Relaxed point defects in InGaSnO5 (Pnma)

Each is one defect in a periodic cell, named by the atoms that it adds and removes. Nearby atoms may have rearranged, and its site needn't be the most stable one. Unless it was free, the lattice is the bulk crystal's, which may come from another functional.

One interstitial In atom (Ga12In13O60Sn12, charge +2, atomic moments summing to 0.7 μB), loosely relaxed in r2SCAN:
97
Lattice="-10.297 0 0 0 0 -10.434 0 -11.6277 0" pbc="T T T"
O -2.599 -8.779 -10.324
O -2.598 -0.932 -10.324
O -7.921 -10.669 -10.044
O -0.956 -6.714 -9.975
O -0.955 -2.994 -9.975
O -4.382 -10.672 -9.851
Sn -7.6 -8.629 -9.854
O -4.381 -6.9 -9.855
O -4.377 -2.813 -9.856
Sn -7.598 -1.082 -9.854
Sn -7.594 -4.856 -9.833
O -0.58 -10.669 -9.64
Ga -4.457 -4.854 -9.354
Ga -4.39 -8.76 -9.225
In -0.688 -8.578 -9.204
In -0.598 -4.854 -9.193
In -0.687 -1.133 -9.202
Ga -4.388 -0.956 -9.224
O -6.155 -8.749 -8.506
O -6.149 -4.866 -8.502
O -6.153 -0.989 -8.505
O -8.927 -4.852 -8.319
O -8.932 -8.607 -8.239
O -8.93 -1.1 -8.242
In -9.181 -10.669 -8.107
O -3.796 -4.852 -7.494
O -3.794 -8.814 -7.428
O -3.791 -0.9 -7.427
O -0.959 -8.818 -7.178
O -0.965 -4.85 -7.189
O -0.955 -0.88 -7.177
In -5.776 -8.724 -6.498
Ga -9.478 -4.854 -6.513
In -5.734 -4.853 -6.511
In -5.773 -0.985 -6.498
Ga -9.706 -8.551 -6.092
Ga -9.706 -1.153 -6.086
O -9.374 -10.665 -6.037
Sn -2.494 -8.755 -5.9
O -9.504 -6.687 -5.877
Sn -2.495 -4.854 -5.941
O -9.501 -3.019 -5.879
Sn -2.491 -0.953 -5.898
O -6.136 -10.669 -5.788
O -6.039 -6.809 -5.753
O -6.04 -2.898 -5.751
O -7.764 -4.855 -5.376
O -7.934 -8.692 -5.215
O -2.475 -6.829 -5.207
O -2.473 -2.879 -5.206
O -7.937 -1.014 -5.208
O -2.405 -10.667 -5.071
O -4.284 -8.757 -4.778
O -4.261 -4.854 -4.776
O -4.281 -0.952 -4.777
O -0.733 -8.715 -4.579
O -0.732 -0.991 -4.578
Sn -7.823 -10.667 -4.542
Sn -7.803 -6.736 -4.546
O -1.029 -4.856 -4.458
Sn -7.804 -2.973 -4.546
In -4.572 -10.668 -4.026
In -4.541 -6.797 -4.041
Ga -0.806 -6.719 -4.007
Ga -0.807 -2.997 -4.004
In -4.54 -2.912 -4.04
Ga -0.808 -10.665 -3.903
O -9.326 -10.661 -3.253
O -9.328 -6.655 -3.291
O -9.328 -3.062 -3.291
O -6.48 -10.675 -3.058
O -6.471 -6.702 -3.056
O -6.471 -3.02 -3.056
O -1.358 -6.879 -2.194
O -1.359 -2.841 -2.193
O -4.061 -10.664 -2.054
O -1.272 -10.673 -2.062
O -4.139 -6.975 -2.048
O -4.139 -2.731 -2.048
Ga -5.765 -10.669 -1.263
In -9.701 -6.764 -1.305
In -9.701 -2.947 -1.304
In -9.624 -10.669 -1.184
Ga -5.841 -6.79 -1.247
Ga -5.841 -2.922 -1.247
O -6.087 -8.843 -0.787
O -6.085 -0.867 -0.785
Sn -2.679 -10.67 -0.661
Sn -2.708 -6.806 -0.71
O -5.802 -4.854 -0.657
Sn -2.708 -2.905 -0.709
O -9.414 -8.668 -0.515
O -9.399 -4.856 -0.515
O -9.413 -1.042 -0.518
O -7.538 -6.749 -0.184
O -7.539 -2.962 -0.185
O -2.816 -4.856 -0.026

O in place of one Ga atom (Ga11In12O61Sn12, charge +1, atomic moments summing to 1.7 μB), loosely relaxed in r2SCAN:
96
Lattice="-10.297 0 0 0 0 -10.434 0 -11.6277 0" pbc="T T T"
O -2.669 -8.697 -10.396
O -2.669 -0.993 -10.394
O -2.701 -4.85 -10.315
O -0.856 -10.657 -9.921
O -0.902 -6.76 -9.937
O -0.9 -2.93 -9.938
Sn -7.608 -8.757 -9.787
Sn -7.599 -0.92 -9.796
O -4.299 -6.786 -9.69
Sn -7.645 -4.839 -9.745
O -4.287 -2.913 -9.683
O -4.142 -10.659 -9.622
Ga -4.392 -8.754 -9.23
In -0.583 -8.694 -9.229
Ga -4.359 -4.839 -9.165
In -0.612 -4.844 -9.173
In -0.581 -0.993 -9.231
Ga -4.41 -0.945 -9.242
O -6.133 -4.848 -8.462
O -6.15 -8.845 -8.446
O -6.156 -0.833 -8.437
O -8.944 -8.62 -8.279
O -8.942 -1.059 -8.286
O -8.96 -4.845 -8.235
O -3.821 -8.665 -7.374
O -3.82 -1.032 -7.381
O -3.807 -4.856 -7.348
O -1.005 -8.653 -7.226
O -1.006 -4.855 -7.174
O -1.002 -1.051 -7.228
Ga -9.559 -8.659 -6.484
In -5.762 -8.71 -6.457
Ga -9.555 -1.038 -6.489
In -5.758 -0.986 -6.457
Ga -9.56 -4.848 -6.409
In -5.771 -4.847 -6.446
O -9.542 -10.661 -6.005
Sn -2.457 -8.682 -5.9
O -9.474 -6.779 -5.901
O -9.474 -2.917 -5.902
Sn -2.458 -1.016 -5.906
Sn -2.467 -4.848 -5.849
O -6.059 -6.789 -5.706
O -6.059 -2.906 -5.706
O -6.063 -10.66 -5.588
O -7.852 -8.725 -5.323
O -7.837 -4.847 -5.271
O -7.853 -0.97 -5.326
O -2.479 -10.662 -5.216
O -2.465 -6.777 -5.109
O -2.463 -2.921 -5.111
Sn -7.966 -10.662 -4.733
O -4.245 -8.7 -4.705
O -4.282 -4.847 -4.711
O -4.243 -0.999 -4.711
Sn -7.847 -6.784 -4.557
Sn -7.847 -2.91 -4.555
O -0.848 -8.748 -4.536
O -0.803 -4.849 -4.534
O -0.849 -0.949 -4.537
In -4.386 -10.664 -4.113
Ga -0.785 -10.664 -4.012
In -4.547 -6.774 -3.958
Ga -0.776 -6.78 -3.993
In -4.55 -2.921 -3.954
Ga -0.777 -2.917 -3.992
O -9.268 -10.661 -3.265
O -9.322 -6.821 -3.25
O -9.323 -2.873 -3.25
O -6.517 -6.866 -3.041
O -6.518 -2.836 -3.039
O -6.25 -10.679 -2.911
O -1.422 -10.659 -2.186
O -1.365 -6.76 -2.176
O -1.365 -2.945 -2.173
O -4.195 -10.671 -2.014
O -4.177 -6.637 -1.958
O -4.177 -3.031 -1.955
O -5.656 -10.685 -1.696
In -9.667 -10.653 -1.231
In -9.707 -6.764 -1.242
Ga -5.944 -6.674 -1.229
Ga -5.943 -2.985 -1.22
In -9.705 -2.919 -1.241
Sn -2.691 -6.762 -0.659
O -6.038 -4.836 -0.691
Sn -2.692 -2.93 -0.653
Sn -2.651 -10.661 -0.566
O -9.425 -8.692 -0.536
O -5.776 -8.492 -0.501
O -9.402 -4.844 -0.498
O -5.795 -1.173 -0.506
O -9.424 -0.987 -0.539
O -7.63 -6.791 -0.062
O -7.639 -2.893 -0.059
O -7.807 -10.648 -0.014

O in place of one Ga atom (Ga11In12O61Sn12, charge -1), loosely relaxed in r2SCAN:
96
Lattice="-10.297 0 0 0 0 -10.434 0 -11.6277 0" pbc="T T T"
O -7.827 -10.705 -10.392
O -2.602 -4.833 -10.347
O -2.645 -1.03 -10.29
O -0.878 -10.681 -9.929
Sn -7.55 -8.77 -9.869
O -0.862 -6.791 -9.939
O -0.867 -2.923 -9.917
Sn -7.623 -4.857 -9.763
O -4.318 -2.978 -9.75
Sn -7.661 -0.938 -9.726
O -4.155 -10.677 -9.585
O -4.133 -6.731 -9.612
Ga -4.459 -8.696 -9.31
In -0.575 -8.733 -9.239
Ga -4.309 -4.865 -9.156
In -0.6 -4.861 -9.181
Ga -4.349 -0.987 -9.196
In -0.606 -0.993 -9.168
O -6.115 -4.911 -8.474
O -6.131 -1.024 -8.495
O -6.164 -8.8 -8.445
O -8.931 -8.619 -8.355
O -8.943 -4.8 -8.244
O -8.967 -1.086 -8.213
O -3.796 -8.661 -7.403
O -3.819 -1.087 -7.361
O -3.796 -4.75 -7.337
O -0.973 -8.678 -7.207
O -1.007 -4.759 -7.177
O -1.021 -0.897 -7.172
Ga -9.488 -8.658 -6.552
In -5.732 -8.693 -6.474
In -5.759 -4.81 -6.454
In -5.783 -0.946 -6.471
Ga -9.556 -4.799 -6.414
Ga -9.574 -0.934 -6.386
O -9.437 -10.611 -6.005
Sn -2.472 -8.703 -5.891
O -9.515 -6.719 -5.915
O -9.517 -2.881 -5.853
Sn -2.498 -0.933 -5.851
O -6.064 -10.641 -5.822
Sn -2.47 -4.803 -5.836
O -6.023 -6.753 -5.724
O -6.062 -2.876 -5.715
O -7.864 -8.642 -5.43
O -7.834 -4.81 -5.299
O -7.861 -0.939 -5.271
O -2.477 -6.748 -5.151
O -2.492 -10.641 -5.146
O -2.485 -2.863 -5.097
O -4.239 -8.714 -4.668
O -4.28 -4.804 -4.702
O -4.311 -0.905 -4.699
Sn -7.897 -10.57 -4.62
Sn -7.847 -6.762 -4.593
O -0.919 -8.7 -4.478
O -0.844 -4.811 -4.506
Sn -7.833 -2.869 -4.548
O -0.829 -0.936 -4.537
Ga -0.875 -10.62 -3.956
In -4.544 -6.756 -3.972
Ga -0.78 -6.769 -4.008
Ga -0.751 -2.871 -4.013
In -4.536 -2.849 -3.97
In -4.751 -10.611 -3.919
O -9.405 -10.688 -3.289
O -9.316 -6.792 -3.271
O -6.622 -10.192 -3.202
O -9.3 -2.939 -3.232
O -6.515 -6.714 -3.077
O -6.489 -2.82 -3.023
O -1.339 -6.691 -2.17
O -1.351 -2.818 -2.176
O -1.472 -10.653 -2.143
O -4.132 -11.429 -1.977
O -4.157 -6.661 -1.965
O -4.127 -3.116 -1.984
O -5.53 -0.007 -1.5
In -9.665 -10.681 -1.258
Ga -5.949 -6.772 -1.255
In -9.672 -6.774 -1.248
Ga -5.866 -3.08 -1.22
In -9.712 -2.906 -1.238
Sn -2.67 -6.765 -0.657
O -6.056 -4.907 -0.717
Sn -2.668 -2.927 -0.653
Sn -2.714 -10.7 -0.567
O -9.416 -8.733 -0.584
O -5.605 -1.117 -0.597
O -5.794 -8.48 -0.508
O -9.392 -4.809 -0.498
O -9.426 -1.007 -0.5
O -7.726 -6.781 -0.091
O -7.506 -2.852 -0.072
O -2.696 -8.721 -0.02

O in place of one Ga atom (Ga11In12O61Sn12, charge -3), loosely relaxed in r2SCAN:
96
Lattice="-10.297 0 0 0 0 -10.434 0 -11.6277 0" pbc="T T T"
O -2.605 -4.838 -10.36
O -7.874 -10.651 -10.324
O -2.663 -8.675 -10.301
O -2.652 -0.996 -10.306
O -0.886 -10.653 -9.873
O -0.874 -6.779 -9.907
O -0.875 -2.902 -9.905
Sn -7.573 -8.732 -9.832
Sn -7.669 -4.836 -9.751
Sn -7.573 -0.943 -9.843
O -4.184 -10.653 -9.637
O -4.22 -6.698 -9.633
O -4.214 -2.974 -9.631
Ga -4.475 -8.72 -9.315
Ga -4.475 -0.951 -9.32
In -0.593 -8.723 -9.21
Ga -4.349 -4.837 -9.157
In -0.635 -4.84 -9.181
In -0.603 -0.956 -9.21
O -6.158 -4.83 -8.451
O -6.176 -8.779 -8.42
O -6.178 -0.89 -8.426
O -8.941 -8.553 -8.315
O -8.946 -1.142 -8.333
O -8.983 -4.839 -8.226
O -3.797 -8.642 -7.414
O -3.795 -1.037 -7.419
O -3.826 -4.845 -7.318
O -0.98 -8.732 -7.175
O -1.044 -4.875 -7.168
O -0.978 -0.985 -7.168
Ga -9.499 -8.708 -6.512
In -5.73 -8.729 -6.457
Ga -9.489 -0.997 -6.534
In -5.729 -0.977 -6.465
Ga -9.588 -4.854 -6.408
In -5.779 -4.852 -6.434
O -9.365 -10.669 -6.125
Sn -2.495 -8.743 -5.882
O -9.519 -6.767 -5.891
O -9.535 -2.936 -5.888
Sn -2.499 -0.956 -5.877
O -6.087 -10.666 -5.796
Sn -2.501 -4.854 -5.818
O -6.072 -6.786 -5.711
O -6.067 -2.919 -5.713
O -7.878 -1.021 -5.362
O -7.883 -8.695 -5.329
O -7.861 -4.85 -5.287
O -2.469 -10.659 -5.163
O -2.513 -6.795 -5.118
O -2.512 -2.913 -5.127
Sn -7.917 -10.678 -4.656
O -4.322 -8.756 -4.727
O -4.303 -4.854 -4.665
O -4.323 -0.952 -4.739
Sn -7.864 -6.792 -4.561
Sn -7.865 -2.91 -4.564
O -0.92 -8.721 -4.476
O -0.872 -4.854 -4.493
O -0.964 -0.975 -4.443
Ga -0.804 -6.815 -3.987
Ga -0.805 -2.884 -3.992
In -4.83 -10.675 -3.851
Ga -0.948 -10.659 -3.876
In -4.558 -6.826 -3.943
In -4.558 -2.878 -3.947
O -9.432 -10.715 -3.369
O -9.337 -6.781 -3.247
O -9.339 -2.943 -3.25
O -6.726 -10.737 -3.118
O -6.528 -6.765 -3.04
O -6.529 -2.932 -3.044
O -3.837 -11.485 -2.153
O -1.376 -6.758 -2.157
O -1.376 -2.909 -2.157
O -3.922 -9.876 -2.102
O -1.269 -10.558 -2.035
O -4.165 -6.638 -1.947
O -4.164 -3.045 -1.949
In -9.566 -10.648 -1.293
In -9.716 -6.768 -1.227
Ga -5.938 -6.714 -1.195
Ga -5.939 -2.96 -1.201
In -9.718 -2.906 -1.229
O -6.037 -4.837 -0.672
Sn -2.698 -10.646 -0.604
O -9.404 -8.697 -0.565
Sn -2.69 -6.776 -0.62
Sn -2.69 -2.899 -0.622
O -9.418 -0.975 -0.572
O -5.846 -8.439 -0.483
O -9.482 -4.838 -0.498
O -5.843 -1.236 -0.488
O -7.732 -6.735 -0.066
O -7.734 -2.938 -0.076

O in place of one Ga atom (Ga11In12O61Sn12, charge +2, atomic moments summing to 0.8 μB), loosely relaxed in r2SCAN:
96
Lattice="-10.297 0 0 0 0 -10.434 0 -11.6277 0" pbc="T T T"
O -2.638 -8.696 -10.392
O -2.652 -0.995 -10.396
O -2.772 -4.842 -10.308
O -0.911 -6.745 -9.956
O -0.909 -2.949 -9.961
O -0.811 -10.663 -9.915
Sn -7.614 -8.775 -9.764
Sn -7.598 -0.936 -9.776
O -4.323 -6.827 -9.688
Sn -7.658 -4.852 -9.745
O -4.325 -2.858 -9.667
O -4.082 -10.65 -9.616
Ga -4.35 -8.775 -9.179
In -0.584 -8.683 -9.236
Ga -4.407 -4.87 -9.182
In -0.617 -4.846 -9.173
In -0.571 -1.014 -9.241
Ga -4.372 -0.892 -9.196
O -6.155 -4.85 -8.457
O -6.135 -8.906 -8.447
O -6.143 -0.748 -8.439
O -8.953 -8.614 -8.279
O -8.944 -1.087 -8.285
O -8.971 -4.85 -8.238
O -3.823 -4.832 -7.372
O -3.829 -8.678 -7.342
O -3.832 -0.996 -7.348
O -1.025 -8.614 -7.24
O -1.018 -4.852 -7.181
O -1.023 -1.094 -7.249
In -5.778 -8.71 -6.451
Ga -9.589 -8.624 -6.494
Ga -9.588 -1.075 -6.5
In -5.777 -0.984 -6.455
Ga -9.571 -4.85 -6.412
In -5.784 -4.844 -6.446
O -9.598 -10.663 -6.064
Sn -2.452 -8.68 -5.89
O -9.497 -6.761 -5.892
Sn -2.479 -4.844 -5.864
O -9.497 -2.936 -5.891
Sn -2.45 -1.018 -5.901
O -6.064 -6.794 -5.704
O -6.062 -2.899 -5.702
O -6.076 -10.661 -5.531
O -7.878 -8.719 -5.362
O -7.877 -0.978 -5.366
O -7.835 -4.847 -5.282
O -2.468 -10.663 -5.203
O -2.477 -6.775 -5.109
O -2.477 -2.917 -5.11
Sn -8.029 -10.664 -4.826
O -4.254 -8.707 -4.686
O -4.289 -4.848 -4.726
O -4.251 -0.99 -4.684
Sn -7.858 -6.777 -4.564
Sn -7.856 -2.916 -4.564
O -0.825 -0.953 -4.559
O -0.831 -8.745 -4.546
O -0.818 -4.846 -4.539
In -4.376 -10.665 -4.128
Ga -0.779 -10.665 -4.024
In -4.545 -6.767 -3.963
Ga -0.776 -6.769 -4.002
In -4.541 -2.928 -3.957
Ga -0.769 -2.924 -4.004
O -9.244 -10.662 -3.29
O -9.324 -6.823 -3.25
O -9.318 -2.865 -3.25
O -6.522 -6.859 -3.048
O -6.518 -2.82 -3.05
O -6.268 -10.6 -2.715
O -1.391 -10.678 -2.187
O -1.376 -6.768 -2.185
O -1.368 -2.933 -2.187
O -4.165 -10.616 -2.012
O -4.189 -6.666 -1.957
O -4.183 -3.055 -1.956
O -5.576 -10.582 -1.617
In -9.63 -10.669 -1.247
In -9.717 -6.775 -1.249
Ga -5.962 -6.658 -1.247
Ga -5.962 -3.02 -1.248
In -9.705 -2.93 -1.248
Sn -2.698 -6.765 -0.668
O -6.018 -4.84 -0.658
Sn -2.693 -2.925 -0.675
Sn -2.58 -10.66 -0.55
O -9.406 -8.706 -0.54
O -5.745 -8.483 -0.48
O -9.392 -4.859 -0.509
O -5.719 -1.248 -0.469
O -9.404 -0.996 -0.541
O -7.603 -6.811 -0.064
O -7.633 -2.9 -0.075
O -7.741 -10.665 -0.048

O in place of one Ga atom (Ga11In12O61Sn12, charge -2, atomic moments summing to 0.9 μB), loosely relaxed in r2SCAN:
96
Lattice="-10.297 0 0 0 0 -10.434 0 -11.6277 0" pbc="T T T"
O -7.85 -10.656 -10.372
O -2.589 -4.843 -10.364
O -2.649 -8.683 -10.312
O -2.645 -1 -10.316
O -0.841 -10.656 -9.852
O -0.863 -6.777 -9.912
O -0.863 -2.911 -9.913
Sn -7.571 -8.748 -9.847
Sn -7.651 -4.841 -9.758
Sn -7.572 -0.937 -9.849
O -4.176 -10.655 -9.62
O -4.2 -6.698 -9.642
O -4.192 -2.984 -9.638
Ga -4.488 -8.693 -9.322
Ga -4.491 -0.989 -9.324
In -0.575 -8.7 -9.195
Ga -4.336 -4.841 -9.154
In -0.614 -4.843 -9.18
In -0.579 -0.985 -9.197
O -6.146 -4.83 -8.46
O -6.184 -8.759 -8.431
O -6.188 -0.908 -8.432
O -8.928 -8.576 -8.314
O -8.931 -1.114 -8.32
O -8.962 -4.845 -8.231
O -3.805 -8.64 -7.411
O -3.808 -1.045 -7.412
O -3.822 -4.849 -7.319
O -0.974 -8.732 -7.17
O -1.027 -4.859 -7.17
O -0.975 -0.976 -7.17
Ga -9.491 -8.701 -6.512
In -5.743 -8.708 -6.475
Ga -9.49 -0.997 -6.518
In -5.746 -0.988 -6.477
Ga -9.573 -4.85 -6.41
In -5.78 -4.849 -6.444
O -9.404 -10.664 -6.08
Sn -2.496 -8.733 -5.891
O -9.52 -6.772 -5.891
O -9.523 -2.928 -5.892
Sn -2.497 -0.964 -5.892
O -6.104 -10.661 -5.842
Sn -2.49 -4.85 -5.827
O -6.063 -6.781 -5.707
O -6.06 -2.916 -5.707
O -7.876 -8.695 -5.334
O -7.853 -4.849 -5.284
O -7.874 -1.008 -5.349
O -2.52 -10.661 -5.159
O -2.51 -6.791 -5.126
O -2.51 -2.909 -5.13
O -4.313 -8.744 -4.712
O -4.294 -4.85 -4.673
O -4.309 -0.955 -4.713
Sn -7.946 -10.668 -4.635
Sn -7.857 -6.789 -4.561
Sn -7.858 -2.908 -4.564
O -0.953 -8.733 -4.46
O -0.864 -4.849 -4.498
O -0.962 -0.964 -4.456
In -4.84 -10.665 -4.009
In -4.557 -6.803 -3.951
Ga -0.801 -6.814 -3.994
In -4.557 -2.895 -3.953
Ga -0.8 -2.884 -3.996
Ga -0.95 -10.662 -3.905
O -9.458 -10.676 -3.325
O -9.334 -6.795 -3.253
O -9.334 -2.91 -3.254
O -6.687 -10.712 -3.151
O -6.521 -6.786 -3.038
O -6.522 -2.922 -3.041
O -1.361 -6.776 -2.16
O -1.362 -2.91 -2.161
O -1.403 -10.64 -2.057
O -4.112 -11.342 -2
O -4.113 -9.947 -2.011
O -4.149 -6.681 -1.953
O -4.15 -3.001 -1.953
In -9.618 -10.655 -1.273
In -9.7 -6.772 -1.235
Ga -5.92 -6.724 -1.203
Ga -5.923 -2.963 -1.207
In -9.7 -2.912 -1.236
O -6.026 -4.843 -0.686
O -9.421 -8.706 -0.56
Sn -2.669 -6.769 -0.626
Sn -2.669 -2.917 -0.627
O -9.426 -0.978 -0.562
Sn -2.639 -10.654 -0.481
O -5.801 -8.466 -0.484
O -9.451 -4.843 -0.501
O -5.801 -1.225 -0.482
O -7.707 -6.758 -0.083
O -7.711 -2.927 -0.087

O in place of one Sn atom (Ga12In12O61Sn11, charge +2, atomic moments summing to 1.7 μB), loosely relaxed in r2SCAN:
96
Lattice="-10.297 0 0 0 0 -10.434 0 -11.6277 0" pbc="T T T"
O -7.592 -10.656 -10.421
O -2.701 -8.75 -10.396
O -2.668 -4.844 -10.351
O -2.696 -0.939 -10.399
O -0.904 -10.658 -9.986
O -0.892 -6.792 -9.933
O -0.892 -2.896 -9.933
O -4.374 -10.662 -9.811
Sn -7.622 -8.693 -9.768
Sn -7.582 -4.844 -9.786
Sn -7.62 -0.995 -9.775
O -4.293 -6.78 -9.736
O -4.294 -2.906 -9.74
Ga -4.375 -8.662 -9.197
In -0.636 -8.728 -9.219
Ga -4.356 -4.842 -9.217
In -0.594 -4.844 -9.212
Ga -4.363 -1.028 -9.191
In -0.636 -0.961 -9.217
O -6.135 -8.72 -8.468
O -6.107 -4.835 -8.462
O -6.129 -0.959 -8.477
O -8.991 -8.736 -8.293
O -8.922 -4.842 -8.29
O -8.988 -0.954 -8.299
O -3.815 -8.703 -7.383
O -3.752 -4.853 -7.389
O -3.811 -1.003 -7.378
O -1.016 -8.814 -7.199
O -0.934 -4.857 -7.187
O -1.01 -0.886 -7.194
Ga -9.567 -8.706 -6.483
Ga -9.474 -4.848 -6.481
In -5.706 -4.847 -6.463
Ga -9.553 -0.991 -6.489
In -5.804 -0.947 -6.454
In -5.804 -8.748 -6.45
O -9.452 -6.806 -5.953
O -9.794 -10.665 -5.933
Sn -2.496 -8.711 -5.875
Sn -2.429 -4.848 -5.878
O -9.467 -2.891 -5.945
Sn -2.493 -0.983 -5.869
O -5.891 -10.661 -5.679
O -6.033 -6.78 -5.702
O -6.027 -2.913 -5.704
O -7.914 -8.643 -5.498
O -7.904 -1.046 -5.507
O -7.863 -4.843 -5.304
O -2.507 -10.659 -5.158
O -2.423 -6.781 -5.137
O -2.419 -2.916 -5.143
O -4.247 -8.694 -4.686
O -4.222 -4.848 -4.715
O -4.245 -0.999 -4.681
O -0.83 -8.74 -4.538
Sn -7.808 -6.772 -4.543
O -0.771 -4.852 -4.542
Sn -7.807 -2.909 -4.547
O -0.84 -0.951 -4.524
Ga -0.801 -10.66 -4.122
In -4.563 -10.661 -4.036
In -4.54 -6.768 -3.963
Ga -0.788 -6.808 -3.978
In -4.539 -2.926 -3.966
Ga -0.786 -2.889 -3.981
O -7.844 -10.615 -3.845
O -9.316 -6.842 -3.277
O -9.315 -2.84 -3.279
O -9.106 -10.638 -3.24
O -6.853 -10.57 -2.973
O -6.501 -6.792 -3.034
O -6.5 -2.909 -3.037
O -1.232 -10.657 -2.251
O -1.346 -6.785 -2.164
O -1.344 -2.939 -2.166
O -4.246 -10.655 -2.025
O -4.162 -6.784 -1.96
O -4.161 -2.901 -1.963
In -9.68 -6.774 -1.257
In -9.678 -2.917 -1.259
In -9.65 -10.657 -1.174
Ga -5.907 -6.775 -1.205
Ga -5.907 -2.914 -1.209
Ga -5.736 -10.658 -0.801
Sn -2.66 -10.658 -0.76
O -5.988 -8.721 -0.687
Sn -2.682 -6.776 -0.655
O -5.951 -4.845 -0.685
Sn -2.68 -2.915 -0.659
O -6.006 -0.963 -0.71
O -9.391 -8.715 -0.528
O -9.396 -4.845 -0.514
O -9.392 -0.973 -0.532
O -7.604 -6.775 -0.087
O -7.604 -2.915 -0.09

O in place of one Sn atom (Ga12In12O61Sn11, charge -2), loosely relaxed in r2SCAN:
96
Lattice="-10.297 0 0 0 0 -10.434 0 -11.6277 0" pbc="T T T"
O -2.715 -8.741 -10.395
O -2.637 -4.83 -10.392
O -2.691 -0.923 -10.409
O -0.91 -10.637 -9.96
O -4.425 -10.664 -9.857
O -0.896 -6.788 -9.928
O -0.882 -2.873 -9.941
Sn -7.62 -4.829 -9.79
Sn -7.626 -0.96 -9.778
Sn -7.622 -8.692 -9.748
O -4.235 -6.739 -9.701
O -4.215 -2.91 -9.699
Ga -4.397 -8.667 -9.205
In -0.604 -8.714 -9.159
Ga -4.331 -4.823 -9.195
In -0.616 -4.829 -9.201
Ga -4.363 -0.995 -9.191
In -0.613 -0.94 -9.182
O -6.142 -8.599 -8.453
O -6.116 -4.812 -8.497
O -6.131 -1.048 -8.493
O -8.948 -4.85 -8.268
O -8.972 -0.859 -8.283
O -8.962 -8.816 -8.247
O -3.814 -8.756 -7.396
O -3.789 -4.858 -7.374
O -3.809 -0.968 -7.383
O -0.988 -8.61 -7.171
O -1.019 -4.87 -7.206
O -0.995 -1.107 -7.189
In -5.745 -4.865 -6.466
Ga -9.53 -8.849 -6.36
In -5.867 -8.782 -6.421
Ga -9.561 -4.872 -6.427
In -5.865 -0.951 -6.449
Ga -9.541 -0.863 -6.393
O -9.854 -10.675 -5.867
Sn -2.485 -8.745 -5.872
Sn -2.465 -4.861 -5.85
Sn -2.476 -0.97 -5.863
O -5.741 -10.686 -5.791
O -9.607 -6.697 -5.816
O -9.631 -3.046 -5.812
O -5.958 -6.793 -5.722
O -5.946 -2.93 -5.732
O -7.865 -1.121 -5.577
O -7.856 -8.638 -5.5
O -7.765 -4.863 -5.355
O -2.436 -10.67 -5.167
O -2.465 -6.806 -5.166
O -2.457 -2.914 -5.169
O -4.209 -8.723 -4.651
O -4.233 -4.859 -4.684
Sn -7.84 -6.832 -4.621
Sn -7.844 -2.898 -4.646
O -4.196 -0.993 -4.638
O -0.79 -8.708 -4.522
O -0.781 -1.006 -4.527
O -0.935 -4.865 -4.437
Ga -0.581 -10.67 -4.221
Ga -0.71 -6.792 -4.072
Ga -0.695 -2.935 -4.089
In -4.655 -10.673 -4.032
In -4.532 -6.799 -3.984
In -4.527 -2.921 -3.99
O -7.734 -11.294 -3.165
O -8.91 -10.401 -3.16
O -9.274 -6.729 -3.236
O -9.263 -2.945 -3.242
O -6.508 -6.797 -3.08
O -6.51 -2.89 -3.106
O -6.59 -10.506 -2.815
O -1.224 -10.669 -2.276
O -1.354 -6.865 -2.191
O -1.351 -2.867 -2.206
O -4.159 -10.604 -2.04
O -4.183 -6.7 -1.957
O -4.193 -2.92 -1.957
In -9.709 -6.779 -1.256
Ga -5.959 -6.759 -1.264
In -9.708 -2.885 -1.264
Ga -5.98 -2.893 -1.287
In -9.66 -10.629 -1.238
Ga -5.783 -10.643 -0.99
Sn -2.635 -10.641 -0.776
Sn -2.679 -6.78 -0.674
O -6.045 -4.821 -0.746
Sn -2.674 -2.888 -0.688
O -6.005 -1 -0.713
O -5.943 -8.651 -0.639
O -9.406 -8.701 -0.474
O -9.439 -4.834 -0.506
O -9.403 -0.938 -0.525
O -7.64 -6.764 -0.08
O -7.66 -2.897 -0.087
O -7.562 -10.634 -0.005
